Relaxed structures from a DFT study of the Σ3 (44-5)/(-2-27)[1-10] asymmetric tilt grain boundary in CsCl-type RhAl

They can include metastable forms and reference structures, such as a clean host or a free molecule. Learned potentials proposed many of the starting structures, and made any amorphous part.

One form of the boundary (67 Al and 67 Rh atoms), relaxed in r2SCAN:
134
Lattice="4.2123 0 0 -2.1061 15.9011 -0.0097 2.1061 -0.936 26.8005" pbc="T T T"
Rh 1.053 7.951 0
Al 3.159 1.814 0.198
Rh -1.053 11.574 0.381
Al 1.053 5.444 0.61
Rh 1.053 15.199 0.777
Al -1.053 9.067 0.987
Rh 1.053 2.934 1.192
Al 1.053 12.693 1.362
Rh 3.159 6.57 1.568
Al 1.053 0.419 1.784
Rh 1.053 10.171 1.959
Al 3.159 4.046 2.185
Rh -1.053 13.816 2.349
Al 1.053 7.669 2.615
Rh 3.159 1.527 2.732
Al -1.053 11.312 2.943
Rh 1.053 5.17 3.167
Al 1.053 14.936 3.354
Rh 3.159 8.801 3.55
Al 1.053 2.651 3.798
Rh 1.053 12.425 3.89
Al 3.159 6.278 4.094
Rh 1.053 0.151 4.34
Al 1.053 9.926 4.535
Rh 3.159 3.769 4.681
Al -1.053 13.576 4.954
Rh 1.053 7.361 5.218
Al 3.159 1.274 5.289
Rh -1.053 11.12 5.485
Al 1.053 4.819 5.823
Rh 1.053 14.643 5.855
Al 3.159 8.788 6.087
Rh 1.053 2.334 6.407
Al 1.053 12.156 6.465
Al 3.159 6.444 6.787
Al 1.053 -0.148 7.002
Rh 1.053 9.666 7.034
Rh 3.159 4.162 7.414
Rh -1.053 13.27 7.575
Al 3.159 1.729 7.932
Rh 1.053 6.187 8.061
Al 3.159 10.756 8.178
Rh 1.053 15.175 8.551
Al 1.053 3.707 8.676
Rh 3.159 8.23 8.692
Al 1.053 12.681 9.083
Rh 1.053 1.214 9.268
Al 3.159 5.684 9.459
Rh 1.053 10.167 9.703
Al -1.053 14.592 9.823
Rh 3.159 3.154 10.116
Al 1.053 7.674 10.111
Rh 3.159 12.099 10.421
Al 3.159 0.645 10.651
Rh 1.053 5.134 10.844
Al 3.159 9.558 10.978
Rh 1.053 14.037 11.265
Al 1.053 2.609 11.443
Rh 3.159 7.077 11.595
Al 1.053 11.516 11.809
Rh 1.053 0.09 12.028
Al 3.159 4.572 12.232
Rh 1.053 8.996 12.413
Al 3.159 13.467 12.603
Rh 3.159 2.043 12.824
Al 1.053 6.517 13.001
Rh 3.159 10.948 13.19
Al 1.053 15.425 13.39
Rh 1.053 4.001 13.61
Al 3.159 8.432 13.799
Rh 1.053 12.906 13.975
Al 1.053 1.482 14.197
Rh 3.159 5.952 14.387
Al 1.053 10.377 14.568
Rh 3.159 14.859 14.772
Al 3.159 3.433 14.991
Rh 1.053 7.872 15.205
Al 3.159 12.339 15.357
Rh 3.159 0.912 15.534
Al 1.053 5.391 15.822
Rh 3.159 9.815 15.956
Al 1.053 14.303 16.149
Rh 1.053 2.85 16.379
Al 3.159 7.275 16.689
Rh 1.053 11.795 16.684
Al 5.265 0.357 16.977
Rh 3.159 4.781 17.097
Al 1.053 9.265 17.341
Rh 3.159 13.735 17.532
Al 3.159 2.268 17.717
Rh 1.053 6.719 18.108
Al 3.159 11.242 18.124
Rh 3.159 -0.226 18.248
Al 1.053 4.193 18.622
Rh 3.159 8.762 18.739
Al 1.053 13.22 18.868
Rh 5.265 1.679 19.225
Rh 1.053 10.787 19.386
Rh 3.159 5.282 19.766
Al 3.159 15.097 19.798
Al 1.053 8.505 20.013
Al 3.159 2.793 20.335
Rh 3.159 12.615 20.393
Al 1.053 6.161 20.713
Rh 3.159 0.305 20.945
Al 3.159 10.13 20.977
Rh 5.265 3.829 21.315
Al 1.053 13.675 21.511
Rh 3.159 7.588 21.582
Al 5.265 1.373 21.846
Rh 1.053 11.179 22.118
Al 3.159 5.023 22.265
Rh 3.159 14.797 22.46
Al 1.053 8.671 22.705
Rh 3.159 2.524 22.91
Al 3.159 12.298 23.002
Rh 1.053 6.148 23.25
Al 3.159 0.013 23.446
Rh 3.159 9.779 23.633
Al 5.265 3.637 23.857
Rh 1.053 13.422 24.068
Al 3.159 7.28 24.185
Rh 5.265 1.133 24.451
Al 1.053 10.903 24.615
Rh 3.159 4.777 24.841
Al 3.159 14.53 25.016
Rh 1.053 8.379 25.231
Al 3.159 2.256 25.438
Rh 3.159 12.015 25.608
Al 5.265 5.882 25.812
Rh 3.159 -0.25 26.023
Al 3.159 9.505 26.189
Rh 5.265 3.375 26.419
Al 1.053 13.135 26.602

One form of the boundary (66 Al and 66 Rh atoms), relaxed in r2SCAN:
132
Lattice="4.2123 0 0 -2.1061 15.9011 -0.0005 2.1061 0.2483 26.5135" pbc="T T T"
Rh 0 0 0
Al 0 9.759 0.248
Rh 2.106 3.642 0.326
Al 2.106 13.384 0.66
Rh 0 7.246 0.772
Al 2.106 1.134 0.927
Rh 2.106 10.875 1.216
Al 0 4.74 1.349
Rh 0 14.51 1.601
Al 2.106 8.358 1.793
Rh 0 2.261 1.888
Rh 2.106 5.845 2.304
Al 0 11.999 2.287
Al 2.106 15.645 2.532
Rh 0 9.445 2.786
Al 2.106 3.354 2.908
Rh 2.106 13.153 3.185
Rh 2.106 0.893 3.426
Al 0 6.95 3.386
Al 2.106 10.61 3.737
Rh 0 4.458 3.912
Rh 2.106 8.044 4.304
Al 0 14.133 4.39
Al 4.212 2 4.502
Al 2.106 5.573 4.858
Rh 0 11.518 4.853
Rh 2.106 15.516 4.978
Rh 2.106 3.076 5.44
Al 0 9.055 5.467
Rh 2.106 13.118 5.942
Al 2.106 0.608 5.962
Rh 0 6.564 6.018
Al 2.106 10.79 6.423
Al 0 4.045 6.614
Rh 2.106 8.393 7.045
Rh 4.212 1.52 7.189
Al 0 12.86 7.172
Al 2.106 5.894 7.527
Al 2.106 14.855 7.718
Rh 0 10.339 7.768
Rh 2.106 3.402 8.178
Al 0 7.828 8.305
Rh 2.106 12.263 8.62
Al 2.106 0.867 8.663
Rh 4.212 5.343 8.882
Al 2.106 9.775 9.142
Rh 0 14.25 9.297
Al 4.212 2.793 9.437
Rh 2.106 7.261 9.748
Al 0 11.741 9.932
Rh 4.212 0.281 10.032
Al 2.106 4.742 10.268
Rh 0 9.212 10.522
Al 2.106 13.691 10.681
Rh 2.106 2.216 10.891
Al 4.212 6.69 11.076
Rh 2.106 11.159 11.329
Al 0 15.617 11.449
Rh 4.212 4.172 11.644
Al 2.106 8.647 11.888
Rh 0 13.113 12.111
Al 4.212 1.649 12.237
Rh 2.106 6.117 12.458
Al 0 10.6 12.688
Rh 2.106 15.063 12.856
Al 2.106 3.599 13.037
Rh 0 8.074 13.257
Al 2.106 12.55 13.476
Rh 2.106 1.086 13.657
Al 4.212 5.549 13.826
Rh 2.106 10.032 14.055
Al 0 14.5 14.277
Rh 4.212 3.036 14.403
Al 2.106 7.502 14.625
Rh 0 11.977 14.869
Al 4.212 0.531 15.065
Rh 2.106 4.99 15.184
Al 0 9.459 15.437
Rh 2.106 13.933 15.622
Al 2.106 2.458 15.832
Rh 4.212 6.937 15.991
Al 2.106 11.407 16.245
Rh 0 15.868 16.481
Al 4.212 4.408 16.581
Rh 2.106 8.888 16.766
Al 0 13.356 17.077
Rh 4.212 1.898 17.217
Al 2.106 6.373 17.371
Rh 0 10.805 17.632
Rh 2.106 3.885 17.894
Al 2.106 15.282 17.851
Al 4.212 8.321 18.209
Rh 2.106 12.746 18.336
Rh 4.212 5.81 18.746
Al 2.106 1.293 18.795
Al 2.106 10.254 18.987
Al 4.212 3.289 19.341
Rh 0 14.629 19.325
Rh 2.106 7.756 19.469
Al 4.212 12.103 19.899
Al 2.106 5.359 20.091
Rh 4.212 9.584 20.495
Rh 2.106 3.031 20.572
Al 2.106 15.541 20.552
Al 4.212 7.093 21.046
Rh 2.106 13.072 21.074
Rh 2.106 0.633 21.535
Rh 4.212 4.63 21.661
Al 2.106 10.576 21.655
Al 0 14.149 22.011
Al 4.212 2.016 22.123
Rh 2.106 8.105 22.21
Rh 4.212 11.69 22.601
Al 2.106 5.538 22.777
Al 4.212 9.199 23.127
Rh 2.106 15.256 23.087
Rh 2.106 2.996 23.328
Al 2.106 12.794 23.605
Rh 4.212 6.704 23.728
Al 2.106 0.504 23.981
Al 4.212 4.149 24.226
Rh 2.106 10.304 24.21
Rh 4.212 13.888 24.625
Al 2.106 7.79 24.721
Rh 4.212 1.639 24.912
Al 4.212 11.408 25.164
Rh 2.106 5.274 25.297
Al 2.106 15.015 25.587
Rh 4.212 8.903 25.742
Al 2.106 2.765 25.853
Rh 2.106 12.506 26.188
Al 4.212 6.389 26.265

One form of the boundary (66 Al and 66 Rh atoms), relaxed in r2SCAN:
132
Lattice="4.2123 0 0 -2.1061 15.9011 -0.0015 0 3.4082 26.8375" pbc="T T T"
Al 0 0 0
Rh 0 9.783 0.236
Al 2.106 3.62 0.337
Rh 2.106 13.398 0.628
Al 0 7.251 0.777
Rh 2.106 1.122 0.953
Rh 0 4.738 1.328
Al 2.106 10.892 1.251
Al 0 14.524 1.608
Rh 2.106 8.351 1.738
Al 0 2.23 1.942
Rh 0 12.024 2.204
Al 2.106 5.856 2.325
Rh 2.106 15.652 2.551
Al 0 9.526 2.799
Rh 2.106 3.342 2.881
Rh 0 6.993 3.31
Al 2.106 13.121 3.266
Al 2.106 0.841 3.547
Rh 2.106 10.642 3.731
Al 0 4.469 3.922
Rh 0 14.27 4.101
Al 2.106 8.117 4.286
Rh 0 1.981 4.501
Rh 2.106 5.579 4.795
Al 0 11.856 4.843
Rh 0 9.337 5.319
Al 2.106 15.068 5.317
Al 2.106 3.053 5.448
Al 0 6.864 5.9
Rh 0 16.413 5.993
Rh 0 4.386 6.507
Al 2.106 9.133 6.729
Rh 0 13.489 6.85
Al 0 1.881 7.069
Rh 2.106 6.462 7.38
Al 0 10.989 7.38
Rh 2.106 15.436 7.78
Al 2.106 3.98 7.967
Al 2.106 12.864 8.04
Rh 0 8.424 8.09
Rh 2.106 1.47 8.576
Al 0 5.895 8.674
Rh 2.106 10.388 8.881
Al 0 14.836 8.994
Rh 0 3.402 9.312
Al 2.106 7.878 9.458
Rh 0 12.327 9.61
Al 2.106 16.782 9.883
Rh 2.106 5.366 10.124
Al 0 9.818 10.226
Rh 2.106 14.25 10.451
Al 2.106 2.84 10.673
Rh 0 7.308 10.867
Al 2.106 11.772 11.002
Rh 0 16.215 11.276
Al 0 4.788 11.46
Rh 2.106 9.243 11.661
Al 0 13.699 11.788
Rh 0 2.274 12.06
Al 2.106 6.746 12.261
Rh 0 11.193 12.399
Al 2.106 15.635 12.606
Rh 2.106 4.229 12.847
Al 0 8.683 13.032
Rh 2.106 13.126 13.209
Al 2.106 1.703 13.419
Rh 0 6.18 13.629
Al 2.106 10.624 13.806
Rh 0 15.078 13.991
Al 0 3.672 14.232
Rh 2.106 8.114 14.439
Al 0 12.56 14.577
Rh 2.106 17.033 14.777
Al 2.106 5.608 15.05
Rh 0 10.064 15.177
Al 2.106 14.519 15.378
Rh 2.106 3.091 15.562
Al 0 7.535 15.836
Rh 2.106 11.998 15.971
Al 0 16.467 16.165
Rh 0 5.057 16.387
Al 2.106 9.489 16.612
Rh 0 13.941 16.714
Al 0 2.525 16.955
Rh 2.106 6.98 17.228
Al 0 11.429 17.379
Rh 2.106 15.905 17.526
Al 2.106 4.471 17.844
Rh 0 8.918 17.957
Al 2.106 13.411 18.163
Rh 0 17.837 18.262
Rh 2.106 10.883 18.748
Al 0 6.443 18.798
Al 0 15.327 18.871
Rh 0 3.871 19.058
Al 2.106 8.318 19.458
Rh 0 12.844 19.458
Al 2.106 17.425 19.769
Rh 2.106 5.818 19.987
Al 0 10.174 20.109
Rh 2.106 14.921 20.33
Rh 2.106 2.893 20.845
Al 2.106 12.442 20.938
Al 0 16.254 21.39
Al 0 4.239 21.521
Rh 2.106 9.969 21.519
Al 2.106 7.451 21.995
Rh 0 13.727 22.043
Rh 2.106 17.326 22.336
Al 0 11.189 22.552
Rh 2.106 5.036 22.737
Al 2.106 14.837 22.916
Rh 0 8.664 23.107
Al 0 18.466 23.291
Rh 2.106 12.313 23.528
Al 0 6.186 23.572
Al 2.106 9.78 24.039
Rh 0 15.965 23.957
Rh 0 3.654 24.286
Al 0 13.451 24.512
Rh 2.106 7.282 24.634
Al 2.106 17.077 24.895
Rh 0 10.955 25.1
Al 2.106 4.783 25.23
Rh 2.106 14.568 25.509
Al 0 8.414 25.587
Rh 0 18.185 25.884
Al 2.106 12.056 26.061
Rh 0 5.909 26.21
Al 0 15.687 26.5
Rh 2.106 9.523 26.602
